Relaxed structures from a DFT study of these cases:
- tricarbonyl(trimethylenemethane)ruthenium adsorbed on a full inhibitor layer of CF3COOH (bound by CF3COOH + NH2* → C2O2F3* + NH3; 3.4 per nm²) on amorphous Si3N4 with 4.3 NH2 and 4.3 NH per nm²
- the reaction [C2F3O2]* + Ru(tmm)(CO)3 → [C2F3O2]Ru(tmm)(CO)2* + CO (Ru(tmm)(CO)3 = tricarbonyl(trimethylenemethane)ruthenium) at a full inhibitor layer of CF3COOH (bound by CF3COOH + NH2* → C2O2F3* + NH3; 3.4 per nm²) on amorphous Si3N4 with 4.3 NH2 and 4.3 NH per nm²
- the reaction N-H* + Ru(tmm)(CO)3 → N-Ru(CO)3(tmm·H)* (Ru(tmm)(CO)3 = tricarbonyl(trimethylenemethane)ruthenium) at a full inhibitor layer of CF3COOH (bound by CF3COOH + NH2* → C2O2F3* + NH3; 3.4 per nm²) on amorphous Si3N4 with 4.3 NH2 and 4.3 NH per nm²
- the reaction Ru(tmm)(CO)3 → Ru(tmm)(CO)2* + CO (Ru(tmm)(CO)3 = tricarbonyl(trimethylenemethane)ruthenium) at a full inhibitor layer of CF3COOH (bound by CF3COOH + NH2* → C2O2F3* + NH3; 3.4 per nm²) on amorphous Si3N4 with 4.3 NH2 and 4.3 NH per nm²
- tricarbonyl(trimethylenemethane)ruthenium adsorbed on a full inhibitor layer of CF3COOH (bound by CF3COOH + NH2* → C2O2F3* + NH3; 3.4 per nm²), less one molecule per cell, on amorphous Si3N4 with 4.3 NH2 and 4.3 NH per nm²
- the reaction N-H* + Ru(tmm)(CO)3 → N-Ru(CO)3(tmm·H)* (Ru(tmm)(CO)3 = tricarbonyl(trimethylenemethane)ruthenium) at a full inhibitor layer of CF3COOH (bound by CF3COOH + NH2* → C2O2F3* + NH3; 3.4 per nm²), less one molecule per cell, on amorphous Si3N4 with 4.3 NH2 and 4.3 NH per nm²
- the reaction Ru(tmm)(CO)3 → Ru(tmm)(CO)2* + CO (Ru(tmm)(CO)3 = tricarbonyl(trimethylenemethane)ruthenium) at a full inhibitor layer of CF3COOH (bound by CF3COOH + NH2* → C2O2F3* + NH3; 3.4 per nm²), less one molecule per cell, on amorphous Si3N4 with 4.3 NH2 and 4.3 NH per nm²
- the reaction [C2F3O2]* + Ru(tmm)(CO)3 → [C2F3O2]Ru(tmm)(CO)2* + CO (Ru(tmm)(CO)3 = tricarbonyl(trimethylenemethane)ruthenium) at a full inhibitor layer of CF3COOH (bound by CF3COOH + NH2* → C2O2F3* + NH3; 3.4 per nm²), less one molecule per cell, on amorphous Si3N4 with 4.3 NH2 and 4.3 NH per nm²

They can include metastable forms and reference structures, such as a clean host or a free molecule. Learned potentials proposed many of the starting structures, and made any amorphous part.

A slab (C6F9H22N43O6Si31), relaxed in r2SCAN+rVV10 with the first 39 atoms held:
117
Lattice="10.7284 0 0 0.5929 10.8538 0 0 0 25" pbc="T T F"
H 2.188 4.547 6
H 5.754 2.33 6.18
H 10.494 4.261 6.169
H 3.997 7.335 6.398
H 6.981 8.052 6.418
H 3.483 2.948 6.589
H 6.258 10.457 6.727
H 5.228 4.859 6.786
Si 1.007 4.577 6.898
H 1.956 8.568 7.009
H 10.335 1.802 7.179
N 3.734 6.919 7.282
Si 5.192 1.868 7.478
N 3.711 2.662 7.536
N 8.811 6.255 7.483
H 2.967 10.382 7.474
N 5.474 0.144 7.553
H 8.732 0.884 7.606
H 11.187 8.916 7.608
N 0.959 6.191 7.706
Si 7.428 7.49 7.714
N 8.138 0.096 7.828
Si 4.791 5.75 7.882
Si 2.231 7.385 7.867
N 10.335 8.554 8.019
N 1.193 3.546 8.275
Si 10.277 6.88 8.401
N 3.258 10.443 8.433
Si 10.619 2.415 8.501
N 6.178 6.616 8.522
Si 6.697 0.455 8.707
N 6.376 2.136 8.839
Si 2.889 3.427 8.774
Si 9.291 9.658 8.783
Si 8.696 4.95 8.914
N 7.897 8.588 8.904
N 9.094 3.269 8.985
N 3.942 4.813 9.137
N 2.371 7.853 9.543
Si 2.26 0.796 9.613
N 0.539 1.137 9.561
Si 3.48 9.264 9.638
Si 7.497 3.028 9.848
N 9.806 5.956 9.787
N 7.272 4.739 9.886
N 3.085 2.257 9.988
N 4.976 8.647 10.042
Si 6.638 8.916 10.034
Si 6.416 6.193 10.211
N 7.098 10.529 10.344
N 9.639 10.521 10.316
Si 3.928 5.095 10.826
N 3.417 10.566 10.811
Si 10.523 0.257 10.894
Si 1.951 7.082 11.109
N 7.048 7.579 11.069
N 5.006 6.293 11.236
N 2.296 5.349 11.274
N 7.796 2.468 11.472
Si 10.033 5.754 11.452
Si 8.415 10.345 11.513
Si 3.685 2.443 11.602
N 4.658 3.789 11.584
Si 4.682 7.938 11.643
N 0.956 9.674 11.612
N 10.523 4.121 11.843
N 11.096 7.063 11.757
N 4.748 1.257 12.229
N 3.019 7.994 12.156
N 10.495 1.358 12.265
Si 9.425 2.765 12.304
Si 1.452 4.225 12.298
Si 4.38 10.702 12.26
N 8.938 8.862 12.373
N 2.222 2.696 12.536
H 5.026 4.044 12.498
N 8.71 6.008 12.502
Si 7.934 7.496 12.481
Si 10.623 8.579 12.45
Si 6.454 1.783 12.58
N 5.267 9.262 12.635
N 7.401 0.397 12.899
Si 2.12 9.361 12.862
Si 1.293 1.381 13.165
H 8.583 5.327 13.243
N 2.937 10.832 13.315
H 5.375 9.09 13.628
H 7.929 10.708 13.748
N 6.181 2.836 13.879
N 9.039 3.217 13.927
O 1.405 4.872 13.894
O 6.947 7.457 13.869
N 0.838 8.827 13.883
O 3.638 5.142 14.137
H 6.874 3.472 14.236
H 5.326 2.809 14.415
H 9.819 3.643 14.414
H 8.671 2.487 14.525
C 2.513 5.15 14.559
O 0.777 1.728 14.737
H 0.884 8.217 14.684
C 7.457 7.262 15.079
O 8.615 7.307 15.387
C 1.583 2.045 15.74
O 2.737 2.363 15.677
F 5.201 7.54 15.82
C 2.214 5.563 16.019
F 6.107 5.569 15.974
F 2.003 6.896 16.063
C 6.343 6.886 16.081
F 1.118 4.963 16.497
F 3.237 5.283 16.81
F 10.358 2.568 17
C 0.812 1.937 17.076
F 0.574 0.645 17.344
F 6.709 7.152 17.326
F 1.51 2.458 18.074

A slab (C13F9H28N43O9RuSi31), relaxed in r2SCAN+rVV10 with the first 39 atoms held:
134
Lattice="10.7284 0 0 0.5929 10.8538 0 0 0 27.5" pbc="T T F"
H 2.188 4.547 6
H 5.754 2.33 6.18
H 10.494 4.261 6.169
H 3.997 7.335 6.398
H 6.981 8.052 6.417
H 3.483 2.948 6.589
H 6.258 10.457 6.727
H 5.228 4.859 6.786
Si 1.007 4.577 6.898
H 1.956 8.568 7.009
H 10.335 1.802 7.178
N 3.734 6.919 7.282
Si 5.192 1.868 7.478
N 3.711 2.662 7.536
N 8.811 6.255 7.483
H 2.967 10.382 7.474
N 5.474 0.144 7.553
H 8.732 0.884 7.605
H 11.187 8.916 7.608
N 0.959 6.191 7.706
Si 7.428 7.49 7.714
N 8.138 0.096 7.828
Si 4.791 5.75 7.882
Si 2.231 7.385 7.867
N 10.335 8.554 8.019
N 1.193 3.546 8.275
Si 10.277 6.88 8.401
N 3.258 10.443 8.433
Si 10.619 2.415 8.501
N 6.178 6.616 8.522
Si 6.697 0.455 8.707
N 6.376 2.136 8.839
Si 2.889 3.427 8.774
Si 9.291 9.658 8.783
Si 8.696 4.95 8.914
N 7.897 8.588 8.904
N 9.094 3.269 8.985
N 3.942 4.813 9.137
N 2.371 7.853 9.543
Si 2.26 0.796 9.613
N 0.539 1.133 9.556
Si 3.483 9.263 9.635
Si 7.499 3.027 9.844
N 9.802 5.96 9.789
N 7.274 4.739 9.892
N 3.074 2.263 9.998
N 4.978 8.637 10.025
Si 6.638 8.917 10.037
Si 6.42 6.195 10.211
N 7.102 10.529 10.341
N 9.645 10.51 10.316
Si 3.931 5.098 10.828
N 3.417 10.564 10.811
Si 10.528 0.252 10.891
Si 1.953 7.083 11.106
N 7.055 7.578 11.073
N 5.011 6.294 11.244
N 2.3 5.351 11.282
N 7.801 2.458 11.456
Si 10.03 5.753 11.454
Si 8.42 10.344 11.512
Si 3.689 2.445 11.609
N 4.652 3.796 11.593
Si 4.685 7.944 11.636
N 0.96 9.671 11.619
N 10.522 4.11 11.809
N 11.1 7.061 11.754
N 4.752 1.259 12.226
N 3.023 7.995 12.151
N 10.509 1.356 12.255
Si 9.428 2.759 12.288
Si 1.443 4.221 12.286
Si 4.387 10.705 12.257
Si 10.626 8.575 12.447
N 8.942 8.857 12.378
H 5.063 4.026 12.497
N 8.737 6.025 12.538
Si 7.934 7.494 12.496
Si 6.468 1.777 12.572
N 2.233 2.706 12.567
N 5.275 9.272 12.598
N 7.419 0.398 12.893
Si 2.13 9.36 12.861
Si 1.297 1.38 13.162
H 8.502 5.309 13.222
N 2.937 10.835 13.318
H 5.546 9.166 13.567
H 7.886 10.701 13.731
N 6.18 2.847 13.849
N 9.035 3.22 13.888
O 1.316 4.89 13.867
O 6.999 7.588 13.918
N 0.848 8.818 13.885
H 6.835 3.525 14.204
O 3.491 5.354 14.29
H 5.355 2.749 14.421
H 9.766 3.709 14.387
H 8.613 2.543 14.508
C 2.327 5.331 14.585
O 0.743 1.763 14.721
H 0.902 8.22 14.694
O 7.069 5.519 14.839
C 6.709 6.66 14.818
O 6.291 10.493 15.179
F 4.85 8.015 15.454
C 5.083 0.284 15.921
C 1.385 1.914 15.85
C 5.834 7.247 15.949
O 2.582 1.916 16.012
C 1.844 5.814 15.977
F 0.53 6.076 16
F 2.487 6.923 16.343
F 10.251 3.111 16.69
F 5.297 6.285 16.681
F 6.594 8.014 16.749
F 2.093 4.856 16.883
C 0.364 2.11 16.993
F 10.369 0.995 17.157
C 5.476 2.698 17.211
O 6.295 3.505 17.244
Ru 4.309 1.215 17.331
H 4.119 9.39 17.988
F 0.963 2.403 18.138
C 3.795 10.373 18.305
H 2.722 10.529 18.357
H 6.421 10.07 18.487
C 5.45 0.176 18.816
C 4.051 0.283 19.16
O 3.44 6.443 19.329
H 6.159 0.796 19.353
C 3.646 1.608 19.473
H 2.595 1.83 19.585
C 4.422 6.891 19.65
H 4.331 2.241 20.023

A slab (C12F9H28N43O8RuSi31), relaxed in r2SCAN+rVV10 with the first 39 atoms held:
132
Lattice="10.7284 0 0 0.5929 10.8538 0 0 0 27.5" pbc="T T F"
H 2.188 4.547 6
H 5.754 2.33 6.18
H 10.494 4.261 6.169
H 3.997 7.335 6.398
H 6.981 8.052 6.417
H 3.483 2.948 6.589
H 6.258 10.457 6.727
H 5.228 4.859 6.786
Si 1.007 4.577 6.898
H 1.956 8.568 7.009
H 10.335 1.802 7.178
N 3.734 6.919 7.282
Si 5.192 1.868 7.478
N 3.711 2.662 7.536
N 8.811 6.255 7.483
H 2.967 10.382 7.474
N 5.474 0.144 7.553
H 8.732 0.884 7.605
H 11.187 8.916 7.608
N 0.959 6.191 7.706
Si 7.428 7.49 7.714
N 8.138 0.096 7.828
Si 4.791 5.75 7.882
Si 2.231 7.385 7.867
N 10.335 8.554 8.019
N 1.193 3.546 8.275
Si 10.277 6.88 8.401
N 3.258 10.443 8.433
Si 10.619 2.415 8.501
N 6.178 6.616 8.522
Si 6.697 0.455 8.707
N 6.376 2.136 8.839
Si 2.889 3.427 8.774
Si 9.291 9.658 8.783
Si 8.696 4.95 8.914
N 7.897 8.588 8.904
N 9.094 3.269 8.985
N 3.942 4.813 9.137
N 2.371 7.853 9.543
Si 2.261 0.795 9.613
N 0.539 1.131 9.551
Si 3.484 9.263 9.634
Si 7.499 3.027 9.845
N 9.802 5.96 9.789
N 7.274 4.74 9.892
N 3.073 2.263 9.998
N 4.978 8.636 10.023
Si 6.639 8.918 10.037
Si 6.421 6.196 10.211
N 7.101 10.53 10.341
N 9.644 10.511 10.315
Si 3.932 5.097 10.827
N 3.418 10.564 10.81
Si 10.527 0.253 10.886
Si 1.954 7.082 11.107
N 7.055 7.579 11.073
N 5.013 6.293 11.245
N 2.303 5.351 11.286
N 7.803 2.46 11.459
Si 10.03 5.757 11.456
Si 8.419 10.346 11.513
Si 3.687 2.445 11.609
N 4.653 3.793 11.589
Si 4.686 7.943 11.633
N 0.959 9.676 11.62
N 10.524 4.119 11.823
N 11.1 7.063 11.753
N 4.752 1.261 12.228
N 10.507 1.36 12.244
N 3.025 7.993 12.152
Si 9.429 2.762 12.291
Si 1.446 4.226 12.295
Si 4.388 10.706 12.257
Si 10.628 8.576 12.447
N 8.944 8.86 12.378
H 5.061 4.023 12.494
N 8.735 6.028 12.539
Si 7.934 7.499 12.497
Si 6.467 1.781 12.575
N 2.229 2.703 12.566
N 5.275 9.272 12.594
N 7.416 0.399 12.895
Si 2.131 9.359 12.859
Si 1.292 1.376 13.154
H 8.51 5.319 13.232
N 2.937 10.835 13.316
H 5.543 9.165 13.564
H 7.878 10.701 13.732
N 6.185 2.859 13.845
N 9.044 3.211 13.897
O 1.356 4.865 13.893
O 6.996 7.596 13.918
N 0.853 8.808 13.885
H 6.851 3.526 14.203
O 3.569 5.039 14.344
H 5.352 2.785 14.408
H 9.779 3.693 14.396
H 8.631 2.523 14.512
O 0.708 1.703 14.715
C 2.411 5.047 14.664
H 0.939 8.16 14.653
C 6.73 6.68 14.838
O 7.119 5.549 14.883
O 6.18 10.541 15.143
F 4.769 7.91 15.424
C 5.005 0.327 15.917
C 1.317 1.772 15.867
O 2.501 1.943 16.049
C 5.832 7.27 15.951
C 1.974 5.319 16.124
F 1.663 6.625 16.261
F 0.879 4.608 16.451
F 6.534 8.158 16.674
F 9.88 2.224 16.753
F 5.393 6.325 16.761
C 0.297 1.586 17.013
F 2.936 5.026 16.98
F 0.026 0.278 17.148
C 5.432 2.766 17.142
O 6.262 3.561 17.155
Ru 4.273 1.285 17.333
H 4.172 9.473 18.135
F 0.778 2.041 18.165
C 3.828 10.46 18.417
H 6.464 10.225 18.529
H 2.755 10.583 18.505
C 5.481 0.337 18.828
C 4.091 0.43 19.207
H 6.193 0.995 19.312
C 3.665 1.761 19.468
H 2.611 1.971 19.584
H 4.349 2.435 19.967
